Relaxed surfaces of BiLaAl2O6 (Cmc21)

Miller indices refer to the conventional cell with roughly a = 7.5 Å, b = 7.6 Å, c = 7.7 Å. A slab's termination, or an adsorbate's site, needn't be the most stable one. Unless it was free, the lattice is the bulk crystal's, which may come from another functional.

A (001) slab (8 Al, 4 Bi, 4 La and 24 O atoms), relaxed in r2SCAN with the first 20 atoms held:
40
Lattice="5.347 0 0 -0.0211 5.347 0 0 0 29.1178" pbc="T T F"
O 2.829 0.161 11.733
Al 1.303 1.32 11.658
O 5.176 2.517 11.733
Al 4.011 4.039 11.658
O 0.087 5.239 11.736
O 2.576 2.76 11.78
Bi 3.856 1.485 13.326
La 1.287 4.044 13.539
O 1.417 1.346 13.621
O 3.985 3.924 13.621
Al 1.315 1.308 15.497
Al 4.023 4.027 15.497
O 5.239 0.108 15.574
O 2.75 2.587 15.618
O 0.149 2.83 15.572
O 2.496 5.186 15.572
Bi 1.47 3.862 17.165
La 4.039 1.303 17.378
O 1.34 1.423 17.46
O 3.908 4.001 17.46
O 5.343 0.004 7.899
O 0.003 2.702 7.884
O 2.651 2.685 7.886
O 2.624 5.333 7.884
Al 1.326 1.346 7.952
Al 3.986 4.016 7.952
Bi 1.314 4.017 9.228
La 3.996 1.346 9.66
O 1.333 1.352 9.794
O 3.979 4.009 9.794
Al 1.307 1.323 19.331
Al 4.008 4.034 19.331
O 2.552 2.784 19.431
O 2.862 0.18 19.476
O 5.158 2.484 19.476
O 0.138 5.188 19.469
Bi 3.776 1.565 21.089
La 1.3 4.031 21.095
O 1.517 1.427 21.357
O 3.904 3.825 21.357

A (130) slab (20 Al, 10 Bi, 10 La and 60 O atoms), relaxed in r2SCAN with the first 38 atoms held:
100
Lattice="7.6765 0 0 0 11.9373 0 0 0 27.4675" pbc="T T F"
O 3.846 0.049 11.484
Bi 5.437 4.113 11.738
O 1.894 10.067 11.907
Al 3.769 10.176 11.919
Al 7.607 10.181 11.936
La 1.812 4.195 11.983
O 5.732 10.102 12.01
O 3.891 8.32 12.42
O 3.844 2.602 12.462
O 0.006 2.179 12.61
O 0.052 8.398 12.652
La 5.65 0.586 13.089
Al 3.769 6.537 13.137
O 1.894 6.616 13.062
Al 7.607 6.542 13.153
O 5.732 6.651 13.165
Bi 1.599 0.668 13.334
O 0.008 4.732 13.589
O 0.006 10.963 13.665
O 3.844 10.536 13.802
O 3.846 4.829 13.879
Bi 5.437 8.893 14.133
O 1.894 2.91 14.302
Al 3.769 3.019 14.314
Al 7.607 3.025 14.331
O 5.732 2.945 14.405
La 1.812 8.975 14.378
O 3.891 1.163 14.815
O 3.844 7.382 14.857
O 0.052 1.241 15.047
O 0.006 6.959 15.005
La 5.65 5.366 15.484
Al 3.769 11.317 15.532
Al 7.607 11.323 15.548
O 1.894 11.397 15.457
O 5.732 11.431 15.56
Bi 1.599 5.448 15.729
O 0.008 9.513 15.984
O 4.564 9.84 7.576
O 7.511 4.363 7.873
O 7.391 10.488 7.994
O 1.895 9.072 8.397
La 5.779 2.937 8.52
Al 3.579 8.777 8.535
Al 0.176 8.872 8.49
Bi 1.522 3.196 8.583
O 7.327 7.232 8.719
O 7.645 1.469 8.849
O 3.863 0.987 8.881
O 3.976 7.145 9.01
Bi 5.423 11.128 8.964
Al 7.556 5.541 9.328
La 1.579 11.452 9.349
O 1.903 5.285 9.416
O 5.673 5.226 9.639
Al 3.733 5.493 9.646
O 3.83 3.588 9.909
O 3.965 9.648 10.097
O 0.089 3.624 10.304
O 7.641 9.278 10.28
O 1.898 1.84 10.613
Al 3.753 1.665 10.653
La 5.704 7.727 10.743
Al 7.633 1.766 10.765
O 5.728 1.975 10.764
Bi 1.634 7.853 11.032
O 0.02 6.205 11.21
O 0.024 11.894 11.158
O 3.799 5.781 11.432
O 7.638 3.78 16.035
O 3.858 3.356 16.257
O 3.862 9.605 16.309
Bi 5.472 1.708 16.435
La 1.866 1.835 16.725
O 1.89 7.587 16.704
Al 3.795 7.795 16.703
Al 7.591 7.896 16.815
O 5.737 7.721 16.855
O 3.803 0.283 17.187
O 3.927 5.937 17.163
O 0.127 11.85 17.37
O 7.668 5.973 17.558
Al 7.572 4.069 17.822
O 1.835 4.335 17.829
Al 3.717 4.02 18.14
O 5.741 4.276 18.052
La 5.418 10.047 18.119
O 0.137 2.416 18.457
Bi 1.584 10.37 18.504
O 3.806 8.092 18.618
O 0.025 8.574 18.586
O 3.488 2.329 18.748
Al 7.417 0.785 18.933
Bi 5.36 6.366 18.885
La 1.941 6.625 18.948
Al 4.014 0.689 18.977
O 5.734 0.49 19.071
O 3.553 11.011 19.473
O 3.673 5.198 19.595
O 0.726 11.659 19.891

A (001) slab (16 Al, 8 Bi, 8 La and 48 O atoms), relaxed in r2SCAN with the first 32 atoms held:
80
Lattice="7.5468 0 0 0 7.5767 0 0 0 30.993" pbc="T T F"
Al 1.919 3.78 13.828
Al 5.628 3.78 13.828
Al 1.855 7.568 13.828
Al 5.692 7.568 13.828
O 0 0.153 13.906
O 2.111 1.891 13.903
O 5.436 1.891 13.903
O 0 3.666 13.95
O 3.773 3.941 13.906
O 1.663 5.68 13.903
O 5.884 5.68 13.903
O 3.773 7.454 13.95
Bi 3.773 1.684 15.497
Bi 0 5.473 15.497
La 0 1.846 15.709
La 3.773 5.634 15.709
O 1.954 0.054 15.791
O 5.593 0.054 15.791
O 1.819 3.843 15.791
O 5.727 3.843 15.791
Al 1.855 0.009 17.667
Al 5.692 0.009 17.667
O 1.663 1.897 17.742
O 5.884 1.897 17.742
O 3.773 3.635 17.744
Al 1.919 3.797 17.667
Al 5.628 3.797 17.667
O 2.111 5.685 17.742
O 5.436 5.685 17.742
O 0 7.424 17.744
O 3.773 0.122 17.788
O 0 3.911 17.788
O 1.797 4.06 8.086
O 5.75 4.06 8.086
O 1.803 7.445 8.131
O 5.744 7.445 8.131
La 0 1.485 8.169
Bi 0 5.384 8.166
La 3.773 5.818 8.24
Al 1.941 3.757 9.941
Al 5.606 3.757 9.941
Al 1.888 0.009 10.001
Al 5.659 0.009 10.001
O 1.512 1.894 10.015
O 6.035 1.894 10.015
O 0 4.175 9.971
O 0 7.269 10.031
O 3.773 0.115 10.134
O 3.773 3.582 10.117
O 2.199 5.672 10.17
O 5.348 5.672 10.17
Bi 3.773 5.883 11.752
O 1.914 0.01 11.949
O 5.633 0.01 11.949
La 3.773 1.931 11.889
Bi 0 2.026 11.856
O 1.732 3.672 11.93
O 5.815 3.672 11.93
La 0 5.706 11.926
Bi 3.773 5.887 19.423
La 3.773 1.932 19.489
Bi 0 2.131 19.47
O 2.048 0.034 19.619
O 5.498 0.034 19.619
O 1.924 3.664 19.604
O 5.623 3.664 19.604
La 0 5.745 19.677
O 0 0.044 21.397
O 0 3.749 21.376
Al 1.847 3.885 21.398
Al 5.7 3.885 21.398
O 1.862 5.694 21.407
O 5.685 5.694 21.407
Al 1.816 7.531 21.416
Al 5.731 7.531 21.416
O 2.001 1.901 21.8
O 5.546 1.901 21.8
O 3.773 3.721 21.819
O 3.773 0.07 21.882
Bi 3.773 1.903 23.003

A (110) slab (8 Al, 4 Bi, 4 La and 24 O atoms), relaxed in r2SCAN with the first 16 atoms held:
40
Lattice="5.347 0 0 0 7.6765 0 0 0 26.118" pbc="T T F"
O 4.007 1.894 11.636
Bi 1.491 5.437 11.574
Al 4.044 3.769 11.739
O 3.93 5.732 11.713
La 1.308 1.812 11.756
Al 4.032 7.607 11.751
O 2.518 3.844 12.898
O 0.108 0.008 12.951
O 2.829 0.006 13.22
O 5.239 3.846 13.167
O 1.417 1.894 14.405
Al 1.315 3.769 14.367
La 4.039 5.65 14.362
Al 1.303 7.607 14.379
Bi 3.856 1.599 14.544
O 1.34 5.732 14.482
O 4.983 3.771 8.044
O 2.95 7.622 8.021
Bi 3.835 1.731 9.006
O 1.305 5.698 8.989
La 4.025 5.668 8.951
O 1.52 1.923 9.053
Al 1.083 3.74 9.095
Al 1.519 7.584 9.155
O 5.208 0.013 10.012
O 2.733 3.934 10.205
O 0.169 3.821 10.639
O 2.529 7.639 10.632
O 2.818 3.801 15.486
O 5.178 7.659 15.479
O 2.614 0.096 15.913
O 0.139 3.851 16.106
Al 3.828 3.745 16.963
Al 4.264 7.578 17.023
O 4.042 1.86 17.129
Bi 1.512 5.569 17.112
O 3.827 5.761 17.065
La 1.322 1.829 17.167
O 2.397 3.784 18.097
O 0.364 7.609 18.074
